Relaxed structures from a DFT study of Al(CH3)2Cl2 adsorbed on Al/Sc-terminated Al3Sc(111)

They can include metastable forms and reference structures, such as a clean host or a free molecule. Learned potentials proposed many of the starting structures, and made any amorphous part.

A slab (Al49C2Cl2H6Sc16), relaxed in rev-vdW-DF2 with the first 32 atoms held:
75
Lattice="11.5808 0 0 -5.7904 10.0292 0 0 0 27.5" pbc="T T F"
Sc 0 0 6
Al 2.895 0 6
Sc 5.79 0 6
Al 8.686 0 6
Al -1.448 2.507 6
Al 1.448 2.507 6
Al 4.343 2.507 6
Al 7.238 2.507 6
Sc -2.895 5.015 6
Al 0 5.015 6
Sc 2.895 5.015 6
Al 5.79 5.015 6
Al -4.343 7.522 6
Al -1.448 7.522 6
Al 1.448 7.522 6
Al 4.343 7.522 6
Al 1.448 0.836 8.364
Al 4.343 0.836 8.364
Al 7.238 0.836 8.364
Al 10.133 0.836 8.364
Sc 0 3.343 8.364
Al 2.895 3.343 8.364
Sc 5.79 3.343 8.364
Al 8.686 3.343 8.364
Al -1.448 5.85 8.364
Al 1.448 5.85 8.364
Al 4.343 5.85 8.364
Al 7.238 5.85 8.364
Sc -2.895 8.358 8.364
Al 0 8.358 8.364
Sc 2.895 8.358 8.364
Al 5.79 8.358 8.364
Sc 2.9 1.668 10.715
Sc 8.682 1.682 10.711
Al 7.219 4.161 10.747
Al -2.891 6.713 10.75
Sc -0.012 6.685 10.709
Sc 5.783 6.689 10.739
Al 0.006 1.688 10.816
Al 5.788 1.718 10.772
Al -1.404 4.154 10.769
Al 1.437 4.167 10.817
Al 4.346 4.168 10.784
Al 2.872 6.683 10.756
Al -4.333 9.196 10.785
Al -1.489 9.173 10.771
Al 1.472 9.179 10.764
Al 4.336 9.216 10.753
Al 4.228 7.595 12.982
Sc 5.776 0.009 13.051
Al 5.873 4.934 13.132
Sc -2.864 4.998 13.05
Al -4.241 7.492 13.137
Al -1.415 2.524 13.229
Al 4.377 2.515 13.225
Al 0.005 4.984 13.232
Al 1.425 7.583 13.186
Al -2.885 9.995 13.223
Al 2.83 10.015 13.186
Al 1.442 2.514 13.252
Al 7.237 2.503 13.282
Sc 2.94 5.057 13.264
Al -1.447 7.527 13.28
Sc 5.776 9.975 13.267
Cl 3.546 5.809 15.704
Cl 5.432 9.171 15.733
H 7.105 6.014 15.885
C 6.738 6.216 16.905
Al 5.035 7.178 16.899
H 6.64 5.246 17.418
H 7.517 6.798 17.425
H 3.05 8.276 18.098
C 3.967 7.76 18.422
H 3.664 6.904 19.046
H 4.532 8.457 19.061

A slab (Al49C2Cl2H6Sc16), relaxed in rev-vdW-DF2 with the first 32 atoms held:
75
Lattice="11.5808 0 0 -5.7904 10.0292 0 0 0 27.5" pbc="T T F"
Sc 0 0 6
Al 2.895 0 6
Sc 5.79 0 6
Al 8.686 0 6
Al -1.448 2.507 6
Al 1.448 2.507 6
Al 4.343 2.507 6
Al 7.238 2.507 6
Sc -2.895 5.015 6
Al 0 5.015 6
Sc 2.895 5.015 6
Al 5.79 5.015 6
Al -4.343 7.522 6
Al -1.448 7.522 6
Al 1.448 7.522 6
Al 4.343 7.522 6
Al 1.448 0.836 8.364
Al 4.343 0.836 8.364
Al 7.238 0.836 8.364
Al 10.133 0.836 8.364
Sc 0 3.343 8.364
Al 2.895 3.343 8.364
Sc 5.79 3.343 8.364
Al 8.686 3.343 8.364
Al -1.448 5.85 8.364
Al 1.448 5.85 8.364
Al 4.343 5.85 8.364
Al 7.238 5.85 8.364
Sc -2.895 8.358 8.364
Al 0 8.358 8.364
Sc 2.895 8.358 8.364
Al 5.79 8.358 8.364
Al 0.027 1.663 10.745
Sc 2.905 1.672 10.703
Al -1.449 4.214 10.739
Sc -0.001 6.699 10.709
Sc 5.78 6.682 10.706
Al 1.454 9.178 10.741
Al 5.783 1.699 10.753
Sc 8.695 1.677 10.762
Al 1.411 4.159 10.774
Al 4.376 4.158 10.767
Al 7.216 4.177 10.797
Al -2.906 6.704 10.817
Al 2.892 6.73 10.772
Al -4.34 9.185 10.811
Al -1.5 9.168 10.77
Al 4.332 9.178 10.79
Al -1.302 2.603 12.963
Sc 2.907 5.019 13.049
Sc -0.042 10.005 13.044
Al 2.78 9.945 13.146
Sc 11.536 0.042 13.245
Al 7.126 2.448 13.164
Al 1.485 2.541 13.212
Al 0.046 5.014 13.194
Al 5.761 4.987 13.218
Al -4.346 7.534 13.245
Al -1.481 7.529 13.243
Al 4.319 7.509 13.232
Al -2.92 10.003 13.24
Al 4.345 2.521 13.265
Sc 8.7 4.963 13.257
Al 1.453 7.523 13.269
Cl 10.547 0.662 15.614
Cl 8.762 3.978 15.684
H 0.77 3.81 15.985
Al -1.344 2.615 16.885
C 0.377 3.533 16.976
H 1.133 2.896 17.464
H 0.289 4.46 17.566
H 8.221 1.485 18.007
C 9.138 1.978 18.366
H 9.686 1.251 18.985
H 8.833 2.81 19.02

A slab (Al49C2Cl2H6Sc16), relaxed in rev-vdW-DF2 with the first 32 atoms held:
75
Lattice="11.5808 0 0 -5.7904 10.0292 0 0 0 27.5" pbc="T T F"
Sc 0 0 6
Al 2.895 0 6
Sc 5.79 0 6
Al 8.686 0 6
Al -1.448 2.507 6
Al 1.448 2.507 6
Al 4.343 2.507 6
Al 7.238 2.507 6
Sc -2.895 5.015 6
Al 0 5.015 6
Sc 2.895 5.015 6
Al 5.79 5.015 6
Al -4.343 7.522 6
Al -1.448 7.522 6
Al 1.448 7.522 6
Al 4.343 7.522 6
Al 1.448 0.836 8.364
Al 4.343 0.836 8.364
Al 7.238 0.836 8.364
Al 10.133 0.836 8.364
Sc 0 3.343 8.364
Al 2.895 3.343 8.364
Sc 5.79 3.343 8.364
Al 8.686 3.343 8.364
Al -1.448 5.85 8.364
Al 1.448 5.85 8.364
Al 4.343 5.85 8.364
Al 7.238 5.85 8.364
Sc -2.895 8.358 8.364
Al 0 8.358 8.364
Sc 2.895 8.358 8.364
Al 5.79 8.358 8.364
Sc 2.9 1.673 10.742
Sc 8.693 1.675 10.705
Al 4.339 4.21 10.744
Sc -0.009 6.683 10.709
Sc 5.788 6.695 10.712
Al -4.334 9.175 10.744
Al -0.008 1.703 10.756
Al 5.811 1.669 10.755
Al -1.412 4.16 10.766
Al 1.428 4.177 10.796
Al 7.205 4.162 10.77
Al -2.897 6.731 10.77
Al 2.885 6.706 10.817
Al -1.457 9.179 10.788
Al 1.45 9.187 10.812
Al 4.292 9.17 10.773
Al 4.457 2.596 12.974
Sc -2.877 5.023 13.049
Sc 5.76 10.013 13.049
Al -2.993 9.942 13.134
Al 1.356 2.469 13.16
Al 7.273 2.559 13.2
Al -0.024 4.986 13.224
Al 5.849 5 13.185
Al -1.47 7.514 13.238
Al 1.449 7.542 13.242
Al 4.314 7.541 13.235
Al 2.878 10.008 13.232
Sc 5.744 0.046 13.26
Al -1.44 2.524 13.264
Sc 2.911 4.969 13.271
Al -4.337 7.524 13.271
Cl 5.054 0.831 15.667
Cl 3.268 4.239 15.748
H 1.521 1.131 15.973
Al 3.648 2.25 16.914
C 1.926 1.327 16.98
H 2.02 0.355 17.491
H 1.178 1.925 17.525
H 5.714 3.288 18.024
C 4.796 2.803 18.389
H 5.098 1.941 19.005
H 4.281 3.52 19.047

A slab (Al49C2Cl2H6Sc16), relaxed in rev-vdW-DF2 with the first 32 atoms held:
75
Lattice="11.5808 0 0 -5.7904 10.0292 0 0 0 27.5" pbc="T T F"
Sc 0 0 6
Al 2.895 0 6
Sc 5.79 0 6
Al 8.686 0 6
Al -1.448 2.507 6
Al 1.448 2.507 6
Al 4.343 2.507 6
Al 7.238 2.507 6
Sc -2.895 5.015 6
Al 0 5.015 6
Sc 2.895 5.015 6
Al 5.79 5.015 6
Al -4.343 7.522 6
Al -1.448 7.522 6
Al 1.448 7.522 6
Al 4.343 7.522 6
Al 1.448 0.836 8.364
Al 4.343 0.836 8.364
Al 7.238 0.836 8.364
Al 10.133 0.836 8.364
Sc 0 3.343 8.364
Al 2.895 3.343 8.364
Sc 5.79 3.343 8.364
Al 8.686 3.343 8.364
Al -1.448 5.85 8.364
Al 1.448 5.85 8.364
Al 4.343 5.85 8.364
Al 7.238 5.85 8.364
Sc -2.895 8.358 8.364
Al 0 8.358 8.364
Sc 2.895 8.358 8.364
Al 5.79 8.358 8.364
Al 0.005 1.693 10.745
Sc 2.881 1.668 10.708
Al 5.761 1.665 10.746
Al 7.229 4.208 10.746
Sc 0.007 6.683 10.712
Sc 5.787 6.701 10.708
Al 4.327 9.178 10.745
Sc 8.673 1.679 10.764
Al -1.436 4.179 10.785
Al 1.408 4.157 10.773
Al 4.373 4.162 10.769
Al -2.889 6.702 10.814
Al 2.895 6.732 10.773
Al -4.297 9.167 10.765
Al -1.458 9.18 10.814
Al 1.453 9.183 10.785
Al 7.088 2.594 12.969
Sc -5.746 10.004 13.045
Al -1.324 2.454 13.147
Sc 2.888 5.019 13.051
Al 3.004 9.949 13.147
Sc 5.835 0.04 13.246
Al 4.317 2.55 13.2
Al 0.017 4.981 13.216
Al 5.741 5.016 13.201
Sc 8.674 4.956 13.245
Al -4.306 7.527 13.239
Al 1.486 7.524 13.216
Al -2.881 9.995 13.239
Al 1.454 2.509 13.279
Al -1.447 7.522 13.252
Al 4.344 7.516 13.279
Cl 6.769 0.6 15.645
Cl 8.66 3.869 15.643
H 5.045 3.756 15.984
Al 7.157 2.557 16.878
C 5.469 3.534 16.976
H 4.716 2.952 17.533
H 5.605 4.494 17.499
H 9.164 1.399 17.985
C 8.265 1.919 18.351
H 7.712 1.214 18.99
H 8.601 2.752 18.988

A slab (Al49C2Cl2H6Sc16), relaxed in rev-vdW-DF2 with the first 32 atoms held:
75
Lattice="11.5808 0 0 -5.7904 10.0292 0 0 0 27.5" pbc="T T F"
Sc 0 0 6
Al 2.895 0 6
Sc 5.79 0 6
Al 8.686 0 6
Al -1.448 2.507 6
Al 1.448 2.507 6
Al 4.343 2.507 6
Al 7.238 2.507 6
Sc -2.895 5.015 6
Al 0 5.015 6
Sc 2.895 5.015 6
Al 5.79 5.015 6
Al -4.343 7.522 6
Al -1.448 7.522 6
Al 1.448 7.522 6
Al 4.343 7.522 6
Al 1.448 0.836 8.364
Al 4.343 0.836 8.364
Al 7.238 0.836 8.364
Al 10.133 0.836 8.364
Sc 0 3.343 8.364
Al 2.895 3.343 8.364
Sc 5.79 3.343 8.364
Al 8.686 3.343 8.364
Al -1.448 5.85 8.364
Al 1.448 5.85 8.364
Al 4.343 5.85 8.364
Al 7.238 5.85 8.364
Sc -2.895 8.358 8.364
Al 0 8.358 8.364
Sc 2.895 8.358 8.364
Al 5.79 8.358 8.364
Sc 2.909 1.669 10.719
Al 5.776 1.676 10.721
Al 4.351 4.173 10.739
Sc 0.003 6.694 10.717
Sc 5.783 6.705 10.701
Al 0.008 1.678 10.786
Sc 8.677 1.697 10.759
Al -1.431 4.187 10.761
Al 1.408 4.157 10.766
Al 7.199 4.167 10.812
Al -2.896 6.698 10.775
Al 2.886 6.739 10.763
Al -4.333 9.193 10.777
Al -1.485 9.162 10.756
Al 1.473 9.188 10.755
Al 4.317 9.2 10.797
Sc 2.876 5.019 13.042
Sc -0.003 10.007 13.03
Al -1.307 2.456 13.146
Al 5.686 5.041 13.12
Al -4.264 7.498 13.136
Al 7.147 2.429 13.21
Al 1.49 2.541 13.198
Al 4.383 2.52 13.241
Al 0.002 4.983 13.213
Sc 8.679 4.969 13.168
Al 4.269 7.514 13.197
Sc -5.75 9.995 13.233
Al -2.84 9.967 13.176
Al -1.448 7.517 13.266
Al 1.461 7.544 13.257
Al 2.875 10.02 13.251
Cl 7.935 3.637 15.169
Cl -5.484 9.719 15.746
Al 10.243 1.301 15.819
H 2.784 9.37 16.293
H 7.719 0.901 16.42
H 0.582 2.954 16.365
H -0.979 3.798 16.526
C 8.675 0.39 16.611
C -0.463 2.841 16.694
H 8.833 0.387 17.705
H -0.453 2.653 17.782
